Relaxed structures from a DFT study of an O vacancy in amorphous In-Zn oxide (In:Zn = 1:2)

They can include metastable forms and reference structures, such as a clean host or a free molecule. Learned potentials proposed many of the starting structures, and made any amorphous part.

A periodic cell (In24O83Zn48, charge +2), relaxed in r2SCAN:
155
Lattice="12.4766 0 0 0 12.4766 0 0 0 12.4766" pbc="T T T"
O 10.702 6.444 0.076
O 9.563 9.105 0.089
O 8.561 0.501 0.151
O 2.762 9.837 0.223
O 11.235 11.57 0.284
In 6.417 12.407 0.413
O 0.172 2.542 0.479
In 0.785 10.578 0.554
In 7.413 9.043 0.803
Zn 8.874 2.245 1.082
Zn 10.065 4.935 1.108
O 0.943 5.431 1.119
Zn 10.751 8.021 1.28
O 5.293 9.186 1.273
O 4.492 12.153 1.386
In 3.244 5.101 1.502
In 7.108 5.684 1.541
O 0.067 8.829 1.539
In 9.564 11.688 1.534
O 4.138 2.963 1.574
O 2.966 7.228 1.717
Zn 3.768 10.396 1.844
O 8.365 4.09 1.965
Zn 1.027 7.194 2.041
O 7.748 10.796 1.974
In 0.263 3.742 2.231
O 5.161 5.665 2.164
O 6.673 1.122 2.514
O 9.895 1.168 2.482
O 0.823 11.583 2.493
Zn 5.74 2.839 2.627
O 7.279 7.607 2.557
In 4.873 7.703 2.664
O 10.968 4.666 2.807
Zn 2.825 2.212 2.989
O 2.29 4.145 3.145
In 11.811 0.412 3.226
O 10.556 7.87 3.208
Zn 5.165 0.033 3.264
O 0.776 1.975 3.251
Zn 11.85 9.54 3.336
O 10.58 11.062 3.336
O 3.173 9.886 3.61
Zn 8.194 1.091 3.701
Zn 7.291 10.27 3.72
Zn 9.188 4.045 3.752
Zn 8.704 7.573 3.881
O 3.452 0.672 3.971
O 0.872 6.965 3.951
Zn 2.059 11.554 3.982
O 6.275 3.832 4.109
In 11.319 6.238 4.428
Zn 1.701 5.273 4.547
Zn 1.902 8.574 4.508
O 5.796 11.067 4.516
Zn 5.345 5.317 4.647
O 4.83 7.125 4.613
O 9.165 5.796 4.662
O 8.729 2.595 4.904
O 8.359 9.211 4.902
O 0.371 9.721 4.974
Zn 9.612 10.767 5.029
Zn 0.609 2.483 5.159
O 12.425 4.388 5.168
O 8.413 12.323 5.228
O 11.694 0.996 5.298
Zn 4.371 10 5.275
Zn 6.814 2.873 5.698
Zn 9.829 1.294 5.817
O 1.794 11.958 5.948
O 5.746 1.314 5.987
In 3.695 0.837 6.103
O 3.064 8.803 6.14
O 2.278 2.501 6.198
O 2.41 5.871 6.163
O 11.49 7.204 6.347
Zn 8.537 5.266 6.407
Zn 11.663 9.111 6.44
Zn 12.311 11.982 6.436
Zn 4.223 6.924 6.5
In 6.604 11.974 6.528
O 4.843 4.906 6.603
Zn 7.598 8.744 6.626
O 10.745 10.807 6.636
Zn 3.067 4.167 6.916
O 4.458 11.353 6.852
Zn 11.826 4.193 6.971
In 2.087 10.302 7.236
O 7.409 3.904 7.262
In 1.208 7.052 7.299
O 8.597 7.079 7.287
O 5.891 7.95 7.308
O 10.036 4.503 7.529
O 7.828 10.515 7.508
O 9.758 1.109 7.743
Zn 1.476 1.427 7.81
O 0.574 8.938 7.948
Zn 9.482 11.589 7.912
O 0.061 2.739 8.115
Zn 8.935 2.939 8.093
Zn 5.733 4.343 8.24
In 10.47 6.544 8.229
O 3.327 1.056 8.294
O 12.468 5.71 8.313
O 3.084 7.254 8.417
O 0.301 12.391 8.393
Zn 4.441 8.549 8.553
Zn 11.394 1.286 8.814
In 7.142 6.995 8.799
O 6.448 12.395 8.843
O 2.754 4.275 8.922
In 4.37 11.801 9.052
Zn 0.833 4.207 9.169
O 2.618 10.635 9.171
Zn 3.541 2.55 9.468
O 5.282 9.85 9.539
O 5.549 5.899 9.57
O 5.401 3.091 9.689
In 7.306 10.491 9.674
O 10.865 7.901 9.828
Zn 6.499 1.495 9.894
O 8.343 2.335 9.86
O 8.642 5.72 9.906
Zn 0.348 8.374 9.891
O 9.308 11.438 9.923
O 7.943 8.519 9.958
Zn 1.116 11.497 10.009
In 3.301 6.057 10.105
O 11.108 1.357 10.72
Zn 9.221 0.814 10.814
O 0.095 10.014 10.918
In 7.974 4.041 10.954
O 0.237 4.32 10.956
O 1.445 7.143 10.996
In 10.556 10.281 11.105
In 9.272 7.344 11.152
O 4.535 11.92 11.159
O 4.323 7.666 11.333
O 3.063 2.107 11.351
Zn 11.309 3.151 11.452
Zn 5.86 6.487 11.454
In 4.692 9.836 11.595
O 6.803 10.53 11.829
O 1.391 12.273 11.834
O 6.323 1.738 11.873
Zn 1.7 3.359 11.865
O 3.323 4.775 11.867
Zn 0.098 6.033 11.889
In 4.847 3.18 11.962
Zn 3.233 0.325 12.227
Zn 12.251 0.763 12.238
O 9.618 3.557 12.226
O 6.409 4.661 12.178
O 7.487 7.088 12.393
Zn 2.635 7.907 12.376

A periodic cell (In24O83Zn48, charge +2), relaxed in HSE06:
155
Lattice="12.4766 0 0 0 12.4766 0 0 0 12.4766" pbc="T T T"
O 10.697 6.447 0.066
O 9.561 9.099 0.061
O 8.549 0.501 0.166
O 2.757 9.834 0.223
O 11.221 11.586 0.323
In 6.409 12.405 0.41
O 0.177 2.549 0.485
In 0.786 10.581 0.566
In 7.41 9.039 0.79
Zn 8.878 2.25 1.093
Zn 10.074 4.944 1.109
O 0.946 5.423 1.107
Zn 10.758 8.026 1.26
O 5.296 9.161 1.279
O 4.512 12.132 1.386
In 3.246 5.097 1.499
In 7.112 5.693 1.52
O 0.072 8.833 1.531
O 4.135 2.971 1.572
In 9.549 11.713 1.565
O 2.97 7.215 1.71
Zn 3.778 10.376 1.839
O 8.369 4.122 1.963
Zn 1.032 7.186 2.039
O 7.772 10.761 1.974
O 5.169 5.66 2.121
In 0.268 3.747 2.228
O 6.677 1.123 2.521
O 9.898 1.173 2.493
O 7.289 7.596 2.541
O 0.816 11.607 2.49
Zn 5.742 2.839 2.618
In 4.883 7.67 2.645
O 10.985 4.668 2.8
Zn 2.818 2.218 2.993
O 2.283 4.156 3.136
In 11.808 0.415 3.235
O 0.763 1.983 3.244
O 10.559 7.862 3.191
Zn 5.166 0.029 3.263
Zn 11.832 9.538 3.329
O 10.576 11.075 3.343
O 3.164 9.91 3.613
Zn 8.186 1.098 3.723
Zn 7.276 10.241 3.714
Zn 9.193 4.055 3.75
O 0.863 6.973 3.943
Zn 8.712 7.572 3.872
O 3.459 0.683 3.981
Zn 2.055 11.567 3.984
O 6.263 3.824 4.109
In 11.321 6.244 4.423
Zn 1.68 5.282 4.544
Zn 1.897 8.589 4.51
O 5.806 11.067 4.518
O 4.826 7.11 4.588
Zn 5.333 5.299 4.67
O 9.184 5.798 4.667
O 8.736 2.603 4.907
O 8.359 9.206 4.901
O 0.36 9.724 4.961
Zn 9.604 10.771 5.039
Zn 0.613 2.483 5.152
O 12.418 4.384 5.162
O 8.413 12.33 5.246
O 11.696 0.989 5.294
Zn 4.36 10.018 5.266
Zn 6.811 2.874 5.698
Zn 9.831 1.294 5.825
O 5.75 1.308 6.006
O 1.794 11.944 5.965
In 3.705 0.841 6.108
O 3.065 8.807 6.138
O 2.288 2.493 6.192
O 2.407 5.876 6.156
O 11.496 7.199 6.335
Zn 8.552 5.267 6.415
Zn 11.685 9.108 6.442
Zn 12.303 11.972 6.439
Zn 4.228 6.928 6.485
In 6.6 11.973 6.529
O 4.833 4.903 6.607
Zn 7.622 8.746 6.639
O 10.738 10.794 6.646
O 4.463 11.363 6.846
Zn 3.054 4.175 6.924
Zn 11.829 4.192 6.968
In 2.101 10.292 7.237
O 7.407 3.909 7.26
In 1.234 7.047 7.315
O 8.611 7.074 7.299
O 5.913 7.936 7.311
O 10.042 4.505 7.545
O 7.817 10.529 7.514
O 9.759 1.119 7.753
Zn 1.48 1.405 7.795
O 0.594 8.925 7.942
Zn 9.478 11.593 7.921
O 0.073 2.733 8.104
Zn 8.922 2.945 8.102
Zn 5.735 4.354 8.246
In 10.496 6.536 8.196
O 3.332 1.056 8.295
O 0.013 5.698 8.281
O 3.098 7.247 8.42
O 0.29 12.392 8.393
Zn 4.484 8.515 8.567
Zn 11.403 1.295 8.818
In 7.165 6.994 8.801
O 2.753 4.278 8.932
O 6.435 12.39 8.859
In 4.367 11.795 9.046
Zn 0.829 4.201 9.164
O 2.612 10.651 9.157
Zn 3.54 2.549 9.475
O 5.278 9.852 9.545
O 5.555 5.921 9.559
O 5.391 3.1 9.697
In 7.294 10.492 9.677
O 10.874 7.816 9.805
Zn 6.487 1.506 9.896
O 8.33 2.35 9.877
O 8.614 5.722 9.93
Zn 0.314 8.379 9.9
O 7.948 8.527 9.945
O 9.291 11.443 9.939
Zn 1.099 11.479 10.004
In 3.3 6.058 10.104
O 11.106 1.352 10.728
Zn 9.213 0.83 10.824
O 0.236 4.31 10.948
O 0.044 10.021 10.922
In 7.99 4.05 10.969
O 1.445 7.146 10.989
In 9.28 7.353 11.131
O 4.513 11.901 11.148
In 10.532 10.353 11.161
O 4.328 7.673 11.32
O 3.063 2.118 11.36
Zn 5.866 6.482 11.442
Zn 11.314 3.144 11.464
In 4.686 9.838 11.592
O 6.785 10.53 11.835
O 1.378 12.255 11.838
O 6.291 1.72 11.877
Zn 1.703 3.377 11.873
O 3.336 4.784 11.867
Zn 0.097 6.027 11.873
In 4.848 3.184 11.961
Zn 3.224 0.324 12.202
Zn 12.258 0.767 12.246
O 9.621 3.554 12.235
O 6.419 4.65 12.172
O 7.49 7.094 12.384
Zn 2.647 7.904 12.367

A periodic cell (In24O83Zn48, charge +2), relaxed in r2SCAN:
155
Lattice="12.4766 0 0 0 12.4766 0 0 0 12.4766" pbc="T T T"
O 8.675 0.68 0.239
O 11.216 11.567 0.235
O 9.609 9.184 0.261
O 2.688 9.863 0.277
In 6.594 0.028 0.605
O 12.376 2.333 0.648
In 0.743 10.63 0.578
O 11.862 6.494 0.787
In 7.403 9.166 0.782
O 9.068 6.57 0.954
Zn 10.415 5.218 1.131
Zn 9.088 2.37 1.181
O 1.552 4.519 1.295
O 5.251 9.327 1.29
O 4.514 12.188 1.288
In 7.345 5.589 1.481
Zn 10.786 8.091 1.454
O 5.404 6.132 1.616
In 9.664 11.751 1.597
O 4.437 3.131 1.651
In 3.508 5.122 1.659
O 2.872 7.185 1.718
O 0.1 9.003 1.73
Zn 0.904 7.127 1.912
Zn 3.674 10.504 1.85
O 7.791 10.941 1.967
O 8.04 3.729 2.146
In 0.045 3.602 2.323
O 0.957 11.776 2.462
O 6.716 1.1 2.59
O 10.022 1.223 2.579
Zn 6.135 2.983 2.635
In 4.912 7.835 2.708
O 7.211 8.14 2.727
O 10.843 4.631 2.93
Zn 5.202 0.047 3.247
In 11.96 0.529 3.225
Zn 3.091 2.481 3.164
O 1.024 2.145 3.394
O 10.61 7.939 3.413
O 10.745 11.136 3.377
Zn 11.943 9.565 3.512
O 3.149 9.958 3.617
Zn 7.24 10.011 3.628
Zn 8.262 1.138 3.731
O 3.193 4.386 3.737
Zn 9.008 4.158 3.821
O 0.841 6.898 3.87
Zn 8.721 7.648 3.88
O 3.556 0.762 3.991
Zn 2.169 11.721 3.957
O 6.29 4.06 4.196
Zn 1.986 8.47 4.42
Zn 1.698 5.267 4.506
In 11.284 6.248 4.539
O 5.879 11.048 4.459
O 4.595 7.072 4.563
Zn 4.856 5.137 4.715
O 9.074 5.897 4.763
O 8.704 2.657 4.965
O 8.495 9.292 4.988
Zn 9.662 10.876 4.972
O 12.398 4.416 5.207
O 0.469 9.559 5.206
Zn 4.38 10.096 5.24
O 11.763 1.066 5.303
Zn 0.668 2.547 5.292
O 8.511 12.414 5.268
Zn 6.797 2.99 5.709
Zn 9.902 1.41 5.795
O 1.824 11.987 5.936
O 5.817 1.38 6.004
In 3.775 0.924 6.12
O 3.156 8.826 6.073
O 2.343 2.521 6.279
O 2.163 5.86 6.252
In 6.691 12.004 6.412
Zn 12.334 12.044 6.445
Zn 8.377 5.457 6.532
Zn 3.874 6.97 6.489
Zn 11.531 9.072 6.536
O 11.292 7.169 6.553
O 10.781 10.851 6.647
O 4.706 5.111 6.735
Zn 8.273 8.895 6.833
O 4.572 11.44 6.769
Zn 2.999 4.219 7.008
Zn 11.728 4.217 7.015
In 1.893 10.164 7.038
O 7.324 3.997 7.311
In 0.986 6.96 7.46
O 7.928 10.64 7.534
O 9.92 4.553 7.556
O 8.296 7.2 7.641
O 9.797 1.226 7.721
Zn 1.519 1.402 7.832
Zn 9.547 11.74 7.911
O 0.067 2.712 8.046
Zn 8.834 2.955 8.047
O 0.454 8.894 8.048
Zn 5.751 4.578 8.335
O 3.353 1.08 8.358
O 3.011 7.279 8.373
O 0.362 12.362 8.412
O 12.338 5.562 8.458
In 10.311 6.415 8.545
Zn 11.426 1.283 8.814
O 6.42 12.431 8.84
In 4.381 11.781 8.87
O 2.693 4.243 8.99
O 2.712 10.408 8.963
Zn 3.895 8.762 9.201
O 5.783 9.317 9.242
Zn 0.785 4.052 9.273
In 7.047 7.54 9.452
Zn 3.538 2.56 9.591
O 5.552 6.098 9.589
O 5.376 3.189 9.717
In 7.391 10.687 9.703
Zn 6.461 1.572 9.866
O 8.328 2.424 9.884
O 9.341 11.704 9.918
O 8.702 5.933 10.027
In 3.32 6.02 10.031
Zn 0.362 8.399 9.989
O 8.777 8.991 9.981
Zn 1.213 11.375 9.969
O 11.128 7.282 10.365
O 11.118 1.472 10.683
Zn 9.229 0.953 10.871
In 8.167 4.162 10.939
O 1.562 7.132 10.916
O 12.447 10.047 10.86
O 4.281 11.731 10.912
O 0.341 4.254 11.098
O 4.167 7.99 11.133
In 10.391 10.299 11.064
O 3.072 2.247 11.52
Zn 12.465 6.124 11.467
In 9.252 7.42 11.459
Zn 11.335 3.164 11.579
In 4.745 9.922 11.743
O 1.425 12.26 11.737
O 6.151 1.574 11.803
Zn 5.495 6.415 11.793
O 7.062 7.64 11.774
O 6.796 10.71 11.804
O 3.865 5.144 11.893
In 4.973 3.26 11.996
Zn 12.241 0.689 12.099
Zn 3.309 0.366 12.166
O 6.643 4.661 12.167
Zn 1.637 3.273 12.27
O 9.726 3.808 12.369
Zn 2.628 7.927 12.393

A periodic cell (In24O83Zn48, charge +2), relaxed in HSE06:
155
Lattice="12.4766 0 0 0 12.4766 0 0 0 12.4766" pbc="T T T"
O 8.663 0.683 0.241
O 9.604 9.166 0.243
O 11.197 11.556 0.244
O 2.671 9.859 0.304
In 6.592 0.024 0.607
O 12.376 2.328 0.637
In 0.737 10.643 0.597
O 11.879 6.497 0.782
In 7.396 9.162 0.768
O 9.071 6.555 0.923
Zn 10.427 5.228 1.138
Zn 9.079 2.376 1.18
O 1.57 4.485 1.303
O 5.245 9.302 1.311
O 4.524 12.151 1.286
In 7.356 5.578 1.425
Zn 10.795 8.089 1.443
O 4.436 3.142 1.636
In 3.512 5.118 1.647
O 5.425 6.089 1.635
In 9.655 11.765 1.599
O 2.881 7.167 1.705
O 0.096 9.016 1.729
Zn 0.91 7.143 1.923
Zn 3.669 10.473 1.877
O 7.797 10.934 1.943
O 8.039 3.747 2.143
In 0.05 3.584 2.302
O 0.926 11.792 2.478
O 6.713 1.098 2.584
O 10.021 1.218 2.574
Zn 6.132 2.988 2.629
In 4.959 7.79 2.701
O 7.226 8.143 2.709
O 10.871 4.618 2.921
Zn 5.195 0.045 3.239
In 11.934 0.524 3.247
Zn 3.081 2.501 3.175
O 0.998 2.143 3.395
O 10.614 7.924 3.404
O 10.717 11.141 3.379
Zn 11.919 9.572 3.506
O 3.123 10.001 3.646
Zn 7.238 10.008 3.612
Zn 8.253 1.142 3.735
O 3.19 4.405 3.727
Zn 9.019 4.155 3.817
O 0.839 6.916 3.876
Zn 8.727 7.647 3.884
O 3.56 0.779 4
Zn 2.152 11.751 3.971
O 6.271 4.028 4.209
Zn 1.969 8.502 4.432
Zn 1.7 5.289 4.509
In 11.292 6.253 4.542
O 5.882 11.043 4.457
O 4.641 7.087 4.565
Zn 4.862 5.139 4.716
O 9.095 5.891 4.762
O 8.713 2.653 4.962
O 8.483 9.288 4.987
Zn 9.648 10.875 4.988
O 12.399 4.43 5.216
O 0.453 9.588 5.199
Zn 4.373 10.103 5.239
O 11.756 1.057 5.309
Zn 0.659 2.555 5.288
O 8.499 12.414 5.269
Zn 6.804 2.985 5.719
Zn 9.89 1.397 5.806
O 5.824 1.37 6.035
O 1.815 11.986 5.963
In 3.789 0.935 6.122
O 3.149 8.825 6.076
O 2.349 2.516 6.266
O 2.166 5.87 6.256
In 6.68 11.992 6.397
Zn 12.317 12.025 6.45
Zn 8.398 5.462 6.541
Zn 3.883 6.967 6.487
Zn 11.557 9.071 6.544
O 11.305 7.165 6.555
O 4.704 5.104 6.737
O 10.763 10.837 6.662
Zn 8.246 8.909 6.835
O 4.567 11.453 6.768
Zn 2.993 4.221 7.008
Zn 11.737 4.239 7.026
In 1.915 10.168 7.044
O 7.335 4.002 7.312
In 1.007 6.963 7.47
O 7.91 10.66 7.529
O 9.931 4.563 7.582
O 8.316 7.21 7.644
O 9.798 1.229 7.732
Zn 1.519 1.383 7.804
Zn 9.531 11.742 7.926
O 0.083 2.719 8.04
O 0.483 8.89 8.04
Zn 8.836 2.962 8.061
Zn 5.755 4.575 8.335
O 3.353 1.089 8.352
O 3.025 7.282 8.379
O 0.356 12.365 8.414
O 12.353 5.582 8.461
In 10.323 6.422 8.543
Zn 11.439 1.297 8.81
In 4.37 11.8 8.867
O 6.4 12.413 8.88
O 2.696 4.254 8.993
O 2.726 10.413 8.953
Zn 3.931 8.768 9.199
O 5.832 9.273 9.161
Zn 0.788 4.064 9.269
In 7.065 7.532 9.438
Zn 3.539 2.568 9.59
O 5.561 6.108 9.588
O 5.373 3.186 9.72
In 7.368 10.668 9.704
Zn 6.458 1.571 9.886
O 8.323 2.433 9.9
O 9.318 11.685 9.934
O 8.712 5.933 10.026
In 3.323 6.026 10.022
Zn 0.352 8.404 9.992
O 8.768 8.99 9.986
Zn 1.203 11.367 9.97
O 11.122 7.279 10.354
O 11.114 1.465 10.68
Zn 9.229 0.945 10.869
In 8.195 4.171 10.939
O 1.572 7.136 10.908
O 12.419 10.051 10.852
O 4.248 11.709 10.899
O 0.333 4.252 11.092
O 4.184 8.035 11.125
In 10.377 10.298 11.073
In 9.25 7.423 11.446
O 3.076 2.25 11.517
Zn 0.002 6.128 11.463
Zn 11.337 3.153 11.577
Zn 5.507 6.41 11.746
O 1.412 12.245 11.749
O 6.116 1.556 11.816
O 7.072 7.627 11.782
In 4.714 9.948 11.794
O 6.765 10.696 11.805
O 3.881 5.158 11.876
In 4.972 3.261 11.991
Zn 12.225 0.676 12.102
O 6.652 4.641 12.14
Zn 3.308 0.366 12.155
Zn 1.631 3.27 12.26
O 9.733 3.809 12.368
Zn 2.649 7.924 12.384

A periodic cell (In24O83Zn48, charge +2), relaxed in r2SCAN:
155
Lattice="12.4766 0 0 0 12.4766 0 0 0 12.4766" pbc="T T T"
O 8.73 0.643 0.224
O 9.592 9.195 0.179
O 11.258 11.518 0.239
O 2.729 9.864 0.263
O 11.866 6.553 0.532
In 6.601 0.063 0.578
In 0.792 10.63 0.567
O 11.661 2.286 0.813
In 7.354 9.21 0.79
Zn 10.52 5.217 1.002
Zn 9.436 2.34 1.129
O 9.208 6.612 1.073
O 1.543 4.49 1.222
O 5.22 9.296 1.204
O 4.52 12.247 1.35
In 7.409 5.654 1.352
Zn 10.79 8.088 1.425
O 4.43 3.099 1.606
In 9.687 11.669 1.578
In 3.485 5.078 1.715
O 5.397 6.044 1.692
Zn 0.852 6.99 1.734
O 2.845 7.147 1.683
O 0.146 8.951 1.669
Zn 3.773 10.51 1.832
O 8.08 3.728 1.996
O 7.795 10.929 1.99
In 0.066 3.522 2.215
Zn 6.22 2.998 2.499
O 0.983 11.641 2.521
O 6.718 1.094 2.568
O 9.994 1.068 2.647
In 4.937 7.837 2.676
O 10.897 4.619 2.83
O 7.121 8.175 2.809
Zn 3.086 2.338 3.065
Zn 5.239 0.068 3.303
In 11.966 0.429 3.263
O 1.018 2.06 3.305
O 10.639 7.98 3.4
O 10.815 11.021 3.399
Zn 12.117 9.511 3.485
Zn 8.275 1.082 3.68
Zn 9.024 4.124 3.677
O 3.084 4.238 3.697
O 0.793 6.706 3.674
O 3.415 9.825 3.722
Zn 7.249 10.065 3.668
Zn 8.739 7.667 3.866
O 3.538 0.679 4.002
Zn 2.247 11.536 3.961
O 6.23 4.034 4.112
Zn 2.208 8.116 4.112
In 11.274 6.208 4.424
O 3.995 7.06 4.369
Zn 1.632 5.176 4.507
Zn 4.688 4.961 4.591
O 9.09 5.852 4.65
O 5.974 11.169 4.598
O 8.657 2.659 4.882
O 8.46 9.273 4.99
Zn 9.664 10.799 4.963
O 0.886 9.29 5.126
Zn 0.656 2.534 5.203
O 12.368 4.381 5.221
O 11.714 1.134 5.283
Zn 4.703 9.873 5.319
O 8.571 12.402 5.27
Zn 6.738 2.934 5.605
Zn 9.856 1.448 5.768
O 1.648 12.048 5.819
O 5.723 1.314 6.038
In 3.67 0.828 6.12
O 2.199 5.883 6.195
O 2.285 2.508 6.27
Zn 8.43 5.365 6.413
Zn 4.141 6.847 6.397
O 11.367 7.188 6.419
Zn 11.664 9.086 6.366
O 5.515 8.482 6.496
In 6.813 12.081 6.47
Zn 12.255 12.177 6.495
O 4.688 4.939 6.566
Zn 7.579 8.779 6.637
O 10.863 10.816 6.578
O 4.042 11.123 6.792
Zn 2.923 4.217 6.976
Zn 11.731 4.268 7.025
In 1.97 10.346 6.999
O 7.348 3.918 7.204
In 0.973 7.034 7.303
O 8.336 7.117 7.458
O 7.878 10.562 7.529
O 9.928 4.565 7.567
O 9.772 1.143 7.694
Zn 1.487 1.527 7.87
O 0.569 8.992 7.873
Zn 9.583 11.59 7.883
Zn 8.844 2.934 8.03
O 0.056 2.835 8.133
O 3.091 7.559 8.082
Zn 5.74 4.46 8.167
Zn 4.622 8.687 8.237
O 3.334 1.065 8.328
O 0.3 0.041 8.411
In 10.292 6.522 8.449
O 12.34 5.727 8.459
O 6.348 12.418 8.735
Zn 11.354 1.401 8.804
O 2.744 4.396 8.966
In 4.286 11.705 8.958
O 5.444 6.197 9.118
O 2.43 10.541 9.076
Zn 0.823 4.228 9.25
In 7.176 7.188 9.251
Zn 3.574 2.616 9.494
O 5.395 9.815 9.467
O 5.426 3.2 9.633
Zn 1.283 8.953 9.742
In 7.361 10.645 9.692
Zn 6.448 1.528 9.8
O 8.342 2.311 9.834
In 3.415 6.293 9.884
O 9.415 11.492 9.908
O 8.648 5.822 10.018
O 8.287 8.752 9.968
Zn 1.125 11.708 10.04
O 10.884 7.521 10.269
O 11.121 1.502 10.684
O 1.642 7.306 10.731
Zn 9.274 0.83 10.849
In 8.1 4.021 10.931
O 0.154 10.095 10.856
O 4.229 11.86 11.002
O 0.311 4.466 11.066
Zn 12.374 6.484 11.113
In 10.596 10.168 11.065
O 4.265 7.831 11.233
O 3.07 2.34 11.409
Zn 11.398 3.249 11.5
In 9.141 7.366 11.491
In 4.687 9.914 11.575
O 6.227 1.627 11.755
O 3.713 5.096 11.817
O 6.773 10.734 11.803
Zn 1.983 3.898 11.904
O 1.378 12.42 11.867
In 4.969 3.256 11.95
Zn 5.376 6.456 12.039
O 6.553 4.703 12.074
Zn 3.274 0.485 12.222
Zn 12.157 0.765 12.211
O 9.726 3.891 12.234
O 7.095 7.412 12.194
Zn 2.65 7.923 12.385

A periodic cell (In24O83Zn48, charge +2), relaxed in HSE06:
155
Lattice="12.4766 0 0 0 12.4766 0 0 0 12.4766" pbc="T T T"
O 9.587 9.182 0.138
O 8.721 0.643 0.235
O 2.722 9.862 0.263
O 11.249 11.53 0.283
O 11.891 6.544 0.539
In 6.594 0.057 0.583
In 0.799 10.643 0.585
O 11.656 2.299 0.813
In 7.344 9.204 0.786
Zn 10.522 5.225 1.003
O 9.212 6.61 1.025
Zn 9.433 2.349 1.128
O 1.569 4.432 1.228
O 5.215 9.264 1.202
In 7.418 5.661 1.31
Zn 10.789 8.075 1.397
O 4.537 12.224 1.363
O 4.436 3.103 1.597
In 9.673 11.699 1.609
In 3.491 5.07 1.698
O 5.41 6.016 1.693
Zn 0.856 7.019 1.749
O 2.848 7.123 1.658
O 0.135 8.969 1.653
Zn 3.781 10.485 1.833
O 8.084 3.757 1.993
O 7.807 10.909 1.976
In 0.066 3.518 2.206
Zn 6.228 3.002 2.49
O 0.967 11.657 2.534
O 6.723 1.09 2.568
O 10 1.078 2.656
In 4.957 7.799 2.66
O 10.919 4.623 2.825
O 7.119 8.172 2.806
Zn 3.077 2.351 3.07
Zn 5.236 0.069 3.305
In 11.958 0.431 3.279
O 1 2.065 3.303
O 10.641 7.969 3.379
O 10.799 11.037 3.409
Zn 12.097 9.519 3.467
Zn 8.273 1.094 3.692
Zn 9.031 4.128 3.676
O 3.087 4.257 3.684
O 0.796 6.736 3.682
O 3.398 9.862 3.732
Zn 7.246 10.058 3.66
Zn 8.748 7.669 3.864
O 3.542 0.695 4.019
Zn 2.234 11.549 3.981
O 6.226 4.001 4.123
Zn 2.213 8.153 4.124
In 11.286 6.218 4.417
O 4.005 7.101 4.362
Zn 1.644 5.208 4.5
Zn 4.69 4.929 4.598
O 9.113 5.853 4.647
O 5.981 11.165 4.606
O 8.669 2.662 4.887
O 8.459 9.274 4.984
Zn 9.66 10.804 4.983
O 0.87 9.326 5.112
Zn 0.662 2.54 5.198
O 12.384 4.392 5.21
O 11.716 1.133 5.284
Zn 4.697 9.88 5.32
O 8.563 12.406 5.282
Zn 6.748 2.921 5.617
Zn 9.857 1.439 5.777
O 1.643 12.061 5.849
In 3.678 0.833 6.127
O 5.726 1.296 6.062
O 2.209 5.902 6.19
O 2.299 2.509 6.265
Zn 8.448 5.359 6.41
Zn 4.157 6.849 6.392
O 11.387 7.185 6.415
Zn 11.694 9.087 6.361
O 5.516 8.487 6.507
In 6.813 12.072 6.471
Zn 12.236 12.174 6.501
O 4.689 4.939 6.563
Zn 7.583 8.786 6.634
O 10.855 10.806 6.597
O 4.023 11.113 6.803
Zn 2.918 4.231 6.976
Zn 11.745 4.277 7.015
In 1.967 10.377 7.024
O 7.353 3.92 7.207
In 0.988 7.033 7.304
O 8.355 7.114 7.445
O 7.867 10.571 7.534
O 9.94 4.564 7.571
O 9.777 1.148 7.705
Zn 1.488 1.513 7.847
O 0.603 8.988 7.857
Zn 9.573 11.59 7.901
Zn 8.842 2.939 8.042
O 0.068 2.835 8.119
O 3.101 7.546 8.085
Zn 5.737 4.449 8.169
Zn 4.605 8.709 8.233
O 3.335 1.06 8.324
O 0.298 0.043 8.415
O 12.359 5.723 8.432
In 10.308 6.505 8.434
O 6.34 12.405 8.748
Zn 11.368 1.412 8.807
O 2.748 4.399 8.966
In 4.282 11.711 8.968
O 5.446 6.183 9.13
O 2.419 10.552 9.087
Zn 0.826 4.229 9.24
In 7.182 7.148 9.205
Zn 3.575 2.616 9.495
O 5.369 9.834 9.471
O 5.421 3.187 9.633
In 7.337 10.629 9.694
Zn 6.447 1.524 9.811
O 8.333 2.326 9.848
Zn 1.257 8.961 9.75
In 3.416 6.298 9.876
O 8.224 8.726 9.947
O 9.386 11.485 9.928
O 8.626 5.812 10.01
Zn 1.115 11.708 10.051
O 10.868 7.445 10.248
O 11.117 1.49 10.689
O 1.642 7.306 10.718
Zn 9.263 0.842 10.856
In 8.11 4.031 10.936
O 0.121 10.108 10.862
O 4.214 11.843 11.005
O 0.318 4.446 11.057
Zn 12.378 6.469 11.118
In 10.588 10.249 11.121
O 4.27 7.835 11.218
O 3.083 2.336 11.408
Zn 11.394 3.243 11.498
In 9.123 7.381 11.452
In 4.682 9.911 11.575
O 6.201 1.606 11.764
O 3.724 5.095 11.804
O 6.757 10.723 11.809
In 4.973 3.251 11.947
Zn 1.994 3.894 11.898
O 1.365 12.417 11.885
Zn 5.378 6.45 12.021
O 6.557 4.684 12.065
Zn 3.273 0.482 12.214
Zn 12.149 0.769 12.229
O 9.727 3.892 12.228
O 7.097 7.402 12.218
Zn 2.664 7.922 12.371
